Relaxed structures: Cmcm YGe3(001) on F-43m BeS(111)A

3 cells of YGe3(001) on 12 of BeS(111)A, with [310] along [2-1-1]; the film is strained by −0.7% and −1.9% in the plane and +1.0% along its normal. The learned potential PET-MAD placed the film on the substrate, for up to three pairs of terminations. DFT then relaxed up to 6 Å on each side of the interface, with the rest of the substrate held and the rest of the film rigid, and the same atoms of each slab alone.

The interface (96 Be, 54 Ge, 96 S and 18 Y atoms), relaxed in r2SCAN+rVV10:
264
Lattice="10.3196 5.9581 0 -10.3196 5.9581 0 0 0 46.08" pbc="T T F"
Be 1.72 2.975 6.559
Be -1.72 8.934 6.559
Be 5.16 8.934 6.559
S -1.72 0.992 6.998
S 1.72 1.044 7.026
S -3.487 3.945 7.02
S 0.045 3.944 7.019
S 3.393 3.945 7.02
S -5.159 6.95 6.998
S -1.719 7.002 7.026
S 1.72 6.95 6.998
S 5.16 7.002 7.026
S -3.395 9.902 7.019
S -0.047 9.902 7.02
S 3.485 9.902 7.019
Be -1.723 4.962 7.708
Be 5.157 4.962 7.708
Be 1.717 10.921 7.708
Be -3.335 1.925 7.824
Be -0.105 1.925 7.825
Be -5.161 5.085 7.822
Be 1.718 5.085 7.822
Be 8.598 5.085 7.822
Be -6.774 7.883 7.824
Be -3.545 7.883 7.825
Be 0.105 7.883 7.824
Be 3.335 7.883 7.825
S -1.719 4.962 9.818
S 5.161 4.962 9.818
S 1.721 10.92 9.818
S -3.439 1.986 9.904
S 0 1.985 9.904
S 3.441 1.986 9.904
S -5.159 4.966 9.903
S 1.721 4.966 9.903
S 8.601 4.966 9.903
S -3.44 7.943 9.904
S 0.001 7.944 9.904
S 3.439 7.943 9.904
Be -0.003 0.001 10.579
Be -5.16 2.979 10.586
Be -1.72 2.973 10.579
Be 1.72 2.979 10.586
Be -6.876 5.96 10.579
Be -3.443 5.96 10.579
Be 0.004 5.96 10.579
Be 3.437 5.96 10.579
Be 6.884 5.961 10.579
Be -5.16 8.931 10.579
Be -1.72 8.937 10.586
Be 1.72 8.931 10.579
S 0 0 12.675
S -5.16 2.979 12.675
S -1.72 2.979 12.675
S 1.72 2.979 12.675
S 5.16 2.979 12.675
S -6.88 5.958 12.675
S -3.44 5.958 12.675
S 0 5.958 12.675
S 3.44 5.958 12.675
S 6.88 5.958 12.675
S -1.72 8.937 12.675
S 1.72 8.937 12.675
Be -1.72 0.993 13.377
Be 1.72 0.993 13.377
Be -6.88 3.972 13.377
Be -3.44 3.972 13.377
Be 0 3.972 13.377
Be 3.44 3.972 13.377
Be 6.88 3.972 13.377
Be -5.16 6.951 13.377
Be -1.72 6.951 13.377
Be 1.72 6.951 13.377
Be 5.16 6.951 13.377
Be 0 9.93 13.377
S -1.72 0.993 15.483
S 1.72 0.993 15.483
S -6.88 3.972 15.483
S -3.44 3.972 15.483
S 0 3.972 15.483
S 3.44 3.972 15.483
S 6.88 3.972 15.483
S -5.16 6.951 15.483
S -1.72 6.951 15.483
S 1.72 6.951 15.483
S 5.16 6.951 15.483
S 0 9.93 15.483
Be -3.44 1.986 16.185
Be 0 1.986 16.185
Be 3.44 1.986 16.185
Be -8.6 4.965 16.185
Be -5.16 4.965 16.185
Be -1.72 4.965 16.185
Be 1.72 4.965 16.185
Be 5.16 4.965 16.185
Be 8.6 4.965 16.185
Be -3.44 7.944 16.185
Be 0 7.944 16.185
Be 3.44 7.944 16.185
S -3.44 1.986 18.292
S 0 1.986 18.292
S 3.44 1.986 18.292
S -8.6 4.965 18.292
S -5.16 4.965 18.292
S -1.72 4.965 18.292
S 1.72 4.965 18.292
S 5.16 4.965 18.292
S 8.6 4.965 18.292
S -3.44 7.944 18.292
S 0 7.944 18.292
S 3.44 7.944 18.292
Be 0 0 18.994
Be -5.16 2.979 18.994
Be -1.72 2.979 18.994
Be 1.72 2.979 18.994
Be 5.16 2.979 18.994
Be -6.88 5.958 18.994
Be -3.44 5.958 18.994
Be 0 5.958 18.994
Be 3.44 5.958 18.994
Be 6.88 5.958 18.994
Be -1.72 8.937 18.994
Be 1.72 8.937 18.994
S 0 0 21.101
S -5.16 2.979 21.101
S -1.72 2.979 21.101
S 1.72 2.979 21.101
S 5.16 2.979 21.101
S -6.88 5.958 21.101
S -3.44 5.958 21.101
S 0 5.958 21.101
S 3.44 5.958 21.101
S 6.88 5.958 21.101
S -1.72 8.937 21.101
S 1.72 8.937 21.101
Be -1.72 0.993 21.803
Be 1.72 0.993 21.803
Be -6.88 3.972 21.803
Be -3.44 3.972 21.803
Be 0 3.972 21.803
Be 3.44 3.972 21.803
Be 6.88 3.972 21.803
Be -5.16 6.951 21.803
Be -1.72 6.951 21.803
Be 1.72 6.951 21.803
Be 5.16 6.951 21.803
Be 0 9.93 21.803
S -1.698 0.984 23.919
S -6.878 3.976 23.9
S -3.44 3.971 23.874
S -0.017 3.968 23.911
S 3.415 3.971 23.931
S -1.702 6.946 23.883
S 5.15 6.919 23.879
S -5.161 6.952 23.904
S 1.722 6.955 23.895
S -3.427 9.928 23.915
S 0 9.958 23.916
S 1.706 1.001 23.952
Be 6.872 7.918 24.487
Be 0.018 7.972 24.548
Be -5.148 4.962 24.57
Be -1.735 4.968 24.578
Be 1.675 4.989 24.633
Be -6.88 7.942 24.553
Be -3.417 7.929 24.561
Be 3.449 7.936 24.609
Be -0.021 2.007 24.674
Be 5.16 4.934 24.67
Be -8.59 4.962 24.685
Be 8.603 4.974 24.692
S -3.383 7.862 26.645
S 6.84 7.902 26.563
S -5.097 4.944 26.698
S 5.069 4.919 26.727
S -1.78 4.977 26.695
S 3.456 7.833 26.69
S 0.024 8.022 26.656
S 1.64 5.045 26.755
S -6.844 7.903 26.802
Be 5.087 8.905 26.849
S 1.683 10.94 26.761
S -0.037 2.011 26.888
Be 1.705 3.055 26.943
S 8.571 5.018 26.857
Be -1.76 8.995 27.035
Be -1.831 3 27.178
Be -0.107 6.047 27.241
Be 1.85 8.974 27.206
Be -6.874 5.771 27.268
Be 6.749 5.88 27.281
Be -4.982 8.968 27.289
Y -3.406 5.952 28.766
Y 0.09 3.891 29.273
Ge 2.916 4.814 29.499
Ge 6.418 6.709 29.521
Ge -0.554 6.791 29.509
Ge -4.103 8.89 29.544
Ge 2.632 8.881 29.515
Y -6.883 7.905 29.586
Ge -0.569 10.819 29.611
Ge -2.744 2.959 29.651
Ge -6.371 5.026 29.664
Ge 0.666 0.987 29.814
Ge 4.497 7.715 31.029
Ge -4.574 3.958 31.209
Ge -1.151 1.91 31.401
Ge -1.374 5.526 31.427
Ge 7.925 5.714 31.373
Y 1.694 6.762 31.439
Y -1.781 8.732 31.37
Y 5.11 4.835 31.537
Ge -8.019 5.801 31.502
Ge -4.708 7.537 31.487
Ge 1.058 9.652 31.544
Ge 2.153 3.669 31.567
Ge -0.529 6.923 33.432
Ge 0.561 0.91 33.535
Y -0.035 3.812 33.49
Ge -6.28 4.856 33.51
Ge 2.926 5 33.515
Y -3.474 5.779 33.479
Ge 6.251 6.745 33.539
Y -6.916 7.778 33.492
Ge 2.817 8.692 33.503
Ge -3.938 8.937 33.469
Ge -0.658 10.689 33.487
Ge -2.857 2.9 33.551
Ge 7.929 5.684 35.283
Ge 4.489 7.67 35.283
Ge 1.05 9.656 35.283
Ge -1.166 1.85 35.401
Ge 2.146 3.61 35.45
Ge -4.605 3.836 35.401
Ge -1.294 5.596 35.45
Ge -8.045 5.822 35.401
Ge -4.734 7.582 35.45
Y 5.112 4.776 35.477
Y 1.672 6.762 35.477
Y -1.768 8.748 35.477
Ge 0.576 0.884 37.366
Ge -2.864 2.87 37.366
Ge -6.304 4.856 37.366
Ge 2.885 4.892 37.445
Ge -0.555 6.878 37.445
Ge -3.995 8.864 37.445
Y -0.045 3.786 37.518
Y -3.485 5.772 37.518
Y -6.925 7.758 37.518
Ge 6.224 6.711 37.58
Ge 2.784 8.697 37.58
Ge -0.656 10.683 37.58
Ge -1.256 1.681 39.134
Ge -4.696 3.667 39.134
Ge -8.136 5.653 39.134
Ge 7.86 5.565 39.327
Ge 4.42 7.551 39.327
Ge 0.98 9.537 39.327
Y 5.057 4.681 39.426
Y 1.617 6.667 39.426
Y -1.823 8.653 39.426
Ge 2.234 3.766 39.56
Ge -1.206 5.752 39.56
Ge -4.646 7.738 39.56

The strained slab of Cmcm YGe3(001) alone (54 Ge and 18 Y atoms), relaxed in r2SCAN+rVV10:
72
Lattice="10.3196 5.9581 0 -10.3196 5.9581 0 0 0 24" pbc="T T F"
Ge 8.131 5.691 6.944
Ge 4.691 7.677 6.944
Ge 1.251 9.662 6.944
Y 5.333 4.805 7.021
Y 1.894 6.791 7.021
Y -1.546 8.777 7.021
Ge 1.287 1.79 7.242
Ge -2.153 3.776 7.242
Ge 2.508 3.885 7.151
Ge -5.592 5.762 7.242
Ge -0.932 5.871 7.151
Ge -4.372 7.857 7.151
Ge 4.158 2.741 8.888
Ge 0.718 4.727 8.888
Ge -2.722 6.713 8.888
Y 6.967 7.663 8.944
Y 3.527 9.649 8.944
Y 0.087 11.635 8.944
Ge -0.542 2.602 8.981
Ge 7.458 4.533 9.03
Ge -3.981 4.588 8.981
Ge 4.018 6.519 9.03
Ge -7.421 6.574 8.981
Ge 0.578 8.505 9.03
Ge 1.218 1.65 11.037
Ge -2.222 3.636 11.037
Y 5.257 4.686 10.994
Ge -5.662 5.622 11.037
Ge 8.231 5.872 11.007
Y 1.817 6.672 10.994
Ge 4.791 7.858 11.007
Y -1.623 8.658 10.994
Ge 1.351 9.844 11.007
Ge 2.423 3.777 11.095
Ge -1.017 5.763 11.095
Ge -4.457 7.749 11.095
Ge -0.543 2.591 12.803
Ge -3.982 4.577 12.803
Ge -7.422 6.563 12.803
Ge 4.122 2.729 12.921
Ge 0.682 4.715 12.921
Ge -2.758 6.701 12.921
Ge 7.434 4.489 12.97
Ge 3.994 6.475 12.97
Y 6.96 7.641 12.996
Ge 0.554 8.461 12.97
Y 3.52 9.627 12.996
Y 0.08 11.613 12.996
Ge 2.423 3.749 14.885
Ge -1.017 5.735 14.885
Ge -4.457 7.721 14.885
Y 5.243 4.665 15.037
Ge 8.172 5.771 14.964
Y 1.803 6.651 15.037
Ge 4.732 7.757 14.964
Y -1.637 8.637 15.037
Ge 1.292 9.743 14.964
Ge 1.192 1.632 15.099
Ge -2.248 3.618 15.099
Ge -5.688 5.604 15.099
Ge 4.032 2.56 16.654
Ge 0.592 4.546 16.654
Ge -2.848 6.532 16.654
Ge -0.612 2.472 16.847
Ge -4.052 4.458 16.847
Ge -7.492 6.444 16.847
Y 6.904 7.546 16.946
Y 3.465 9.532 16.946
Y 0.025 11.518 16.946
Ge 7.522 4.645 17.079
Ge 4.082 6.631 17.079
Ge 0.642 8.617 17.079

The interface (96 Be, 54 Ge, 96 S and 18 Y atoms), relaxed in r2SCAN+rVV10:
264
Lattice="10.3196 5.9581 0 -10.3196 5.9581 0 0 0 48" pbc="T T F"
S -3.441 3.955 7.394
S 3.438 3.955 7.394
S -8.584 6.958 7.396
S -5.172 6.956 7.395
S -1.704 6.958 7.396
S 1.708 6.956 7.395
S 5.176 6.958 7.396
S 8.588 6.956 7.395
S -0.001 9.913 7.394
Be 0.001 1.561 8.238
Be -3.437 1.986 8.175
Be -4.795 5.174 8.24
Be -2.087 5.174 8.236
Be 2.085 5.174 8.24
Be 4.793 5.174 8.236
Be -3.439 7.519 8.238
Be 3.441 7.519 8.238
Be -6.877 7.944 8.175
Be 0.003 7.944 8.175
Be -1.355 11.132 8.24
Be 1.353 11.132 8.236
S -3.44 1.985 10.284
S -0.001 2.005 10.258
S 3.44 1.985 10.284
S -8.583 4.955 10.257
S -5.178 4.955 10.261
S -1.704 4.955 10.257
S 1.702 4.955 10.261
S 5.176 4.955 10.257
S 8.582 4.954 10.261
S 0 7.943 10.284
S -3.44 7.963 10.258
S 3.439 7.963 10.258
Be 0 -0.001 10.974
Be -1.739 2.969 10.966
Be 1.738 2.967 10.967
Be 5.141 2.969 10.966
Be -6.882 5.979 10.967
Be -3.44 5.957 10.974
Be -0.002 5.979 10.967
Be 3.44 5.957 10.974
Be 6.878 5.979 10.967
Be -1.702 8.925 10.967
Be 1.701 8.927 10.966
Be 5.178 8.925 10.967
S 0 0 13.064
S -5.16 2.979 13.064
S -1.72 2.979 13.064
S 1.72 2.979 13.064
S 5.16 2.979 13.064
S -6.88 5.958 13.064
S -3.44 5.958 13.064
S 0 5.958 13.064
S 3.44 5.958 13.064
S 6.88 5.958 13.064
S -1.72 8.937 13.064
S 1.72 8.937 13.064
Be -1.72 0.993 13.767
Be 1.72 0.993 13.767
Be -6.88 3.972 13.767
Be -3.44 3.972 13.767
Be 0 3.972 13.767
Be 3.44 3.972 13.767
Be 6.88 3.972 13.767
Be -5.16 6.951 13.767
Be -1.72 6.951 13.767
Be 1.72 6.951 13.767
Be 5.16 6.951 13.767
Be 0 9.93 13.767
S -1.72 0.993 15.873
S 1.72 0.993 15.873
S -6.88 3.972 15.873
S -3.44 3.972 15.873
S 0 3.972 15.873
S 3.44 3.972 15.873
S 6.88 3.972 15.873
S -5.16 6.951 15.873
S -1.72 6.951 15.873
S 1.72 6.951 15.873
S 5.16 6.951 15.873
S 0 9.93 15.873
Be -3.44 1.986 16.575
Be 0 1.986 16.575
Be 3.44 1.986 16.575
Be -8.6 4.965 16.575
Be -5.16 4.965 16.575
Be -1.72 4.965 16.575
Be 1.72 4.965 16.575
Be 5.16 4.965 16.575
Be 8.6 4.965 16.575
Be -3.44 7.944 16.575
Be 0 7.944 16.575
Be 3.44 7.944 16.575
S -3.44 1.986 18.682
S 0 1.986 18.682
S 3.44 1.986 18.682
S -8.6 4.965 18.682
S -5.16 4.965 18.682
S -1.72 4.965 18.682
S 1.72 4.965 18.682
S 5.16 4.965 18.682
S 8.6 4.965 18.682
S -3.44 7.944 18.682
S 0 7.944 18.682
S 3.44 7.944 18.682
Be 0 0 19.384
Be -5.16 2.979 19.384
Be -1.72 2.979 19.384
Be 1.72 2.979 19.384
Be 5.16 2.979 19.384
Be -6.88 5.958 19.384
Be -3.44 5.958 19.384
Be 0 5.958 19.384
Be 3.44 5.958 19.384
Be 6.88 5.958 19.384
Be -1.72 8.937 19.384
Be 1.72 8.937 19.384
S 0 0 21.49
S -5.16 2.979 21.49
S -1.72 2.979 21.49
S 1.72 2.979 21.49
S 5.16 2.979 21.49
S -6.88 5.958 21.49
S -3.44 5.958 21.49
S 0 5.958 21.49
S 3.44 5.958 21.49
S 6.88 5.958 21.49
S -1.72 8.937 21.49
S 1.72 8.937 21.49
Be -1.72 0.993 22.192
Be 1.72 0.993 22.192
Be -6.88 3.972 22.192
Be -3.44 3.972 22.192
Be 0 3.972 22.192
Be 3.44 3.972 22.192
Be 6.88 3.972 22.192
Be -5.16 6.951 22.192
Be -1.72 6.951 22.192
Be 1.72 6.951 22.192
Be 5.16 6.951 22.192
Be 0 9.93 22.192
S 6.873 3.985 24.224
S -5.23 6.912 24.244
S 1.682 0.98 24.34
S -3.438 3.937 24.302
S 0.008 3.932 24.325
S 3.418 3.94 24.333
S -6.893 3.988 24.285
S -1.715 6.931 24.264
S 1.702 6.899 24.308
S 5.143 6.94 24.301
S 8.579 6.921 24.333
S 0.01 9.91 24.324
Be -3.501 7.936 24.736
Be 3.401 7.964 24.927
Be -5.149 4.94 24.992
Be -1.71 4.934 24.961
Be 5.157 4.933 24.967
Be 0.008 7.917 24.999
Be -1.733 10.877 25
Be -0.042 1.952 25.09
Be 1.706 4.914 25.095
Be -6.923 7.911 25.062
Be 6.86 7.908 25.057
Be 1.721 10.921 25.067
S -3.607 7.951 26.723
S -1.694 4.934 27.049
S 3.363 8.013 26.977
S -5.085 4.947 27.105
S 5.179 4.891 27.057
S 0.01 7.881 27.147
S -1.775 10.76 27.115
S -0.116 1.913 27.237
S -8.579 4.973 27.22
S -6.923 7.867 27.203
S 6.828 7.878 27.206
S 1.721 4.864 27.312
Be -1.883 8.655 27.545
Be 3.496 6.02 27.598
Be -3.35 6.075 27.552
Be -0.014 5.892 27.844
Be 6.881 5.853 27.845
Be -5.189 8.86 27.803
Be 5.101 8.925 27.801
Be -1.839 3.009 27.948
Be 1.694 8.968 27.894
Be -0.081 11.791 27.86
Be 1.643 2.732 28.043
Be -6.745 5.898 27.964
S -2.522 7.241 29.201
S 4.097 6.502 29.451
S -0.422 11.413 29.907
Ge -4.59 8.126 30.076
Ge 4.56 8.8 30.111
Ge -2.05 3.684 30.201
Ge -5.83 5.966 30.194
Ge 7.752 6.225 30.288
Ge 1.446 2.09 30.405
Ge 1.949 9.626 30.364
Ge -0.814 5.848 30.457
Y 1.94 6.716 30.797
Y -1.475 9 30.778
Y 5.36 4.817 30.893
Ge 2.639 3.937 31.395
Ge -3.938 4.789 31.634
Ge -0.495 2.749 31.999
Ge -7.314 6.74 32.032
Y -10.04 5.858 32.525
Ge -2.398 6.696 32.502
Y -3.297 1.984 32.585
Ge 7.597 4.803 32.628
Ge 0.77 8.677 32.555
Ge 4.397 2.699 32.718
Y -6.625 3.888 32.687
Ge 0.608 4.87 32.691
Ge 4.162 6.734 32.703
Ge 2.541 3.89 34.285
Ge -0.987 5.88 34.489
Y -1.5 8.81 34.537
Y 5.413 4.84 34.622
Ge 8.371 6.074 34.588
Y 1.91 6.822 34.613
Ge -4.319 7.868 34.601
Ge 4.9 7.978 34.64
Ge 1.474 9.969 34.586
Ge 1.332 1.793 34.683
Ge -2.088 3.721 34.697
Ge -5.509 5.755 34.694
Ge -0.408 2.724 36.396
Ge -3.848 4.71 36.396
Ge -7.288 6.696 36.396
Ge 4.257 2.862 36.514
Ge 0.817 4.849 36.514
Ge -2.623 6.835 36.514
Ge 7.569 4.622 36.563
Ge 4.129 6.608 36.563
Y 7.094 7.774 36.589
Ge 0.689 8.594 36.563
Y 3.654 9.76 36.589
Y 0.215 11.746 36.589
Ge 2.558 3.883 38.479
Ge -0.882 5.869 38.479
Ge -4.322 7.855 38.479
Y 5.378 4.798 38.631
Ge 8.307 5.904 38.558
Y 1.938 6.784 38.631
Ge 4.867 7.89 38.558
Y -1.502 8.77 38.631
Ge 1.427 9.877 38.558
Ge 1.327 1.765 38.693
Ge -2.113 3.752 38.693
Ge -5.553 5.737 38.693
Ge 4.167 2.693 40.247
Ge 0.727 4.679 40.247
Ge -2.713 6.666 40.247
Ge -0.477 2.606 40.44
Ge -3.917 4.592 40.44
Ge -7.357 6.578 40.44
Y 7.039 7.679 40.539
Y 3.599 9.665 40.539
Y 0.16 11.651 40.539
Ge 7.657 4.778 40.673
Ge 4.217 6.764 40.673
Ge 0.777 8.75 40.673
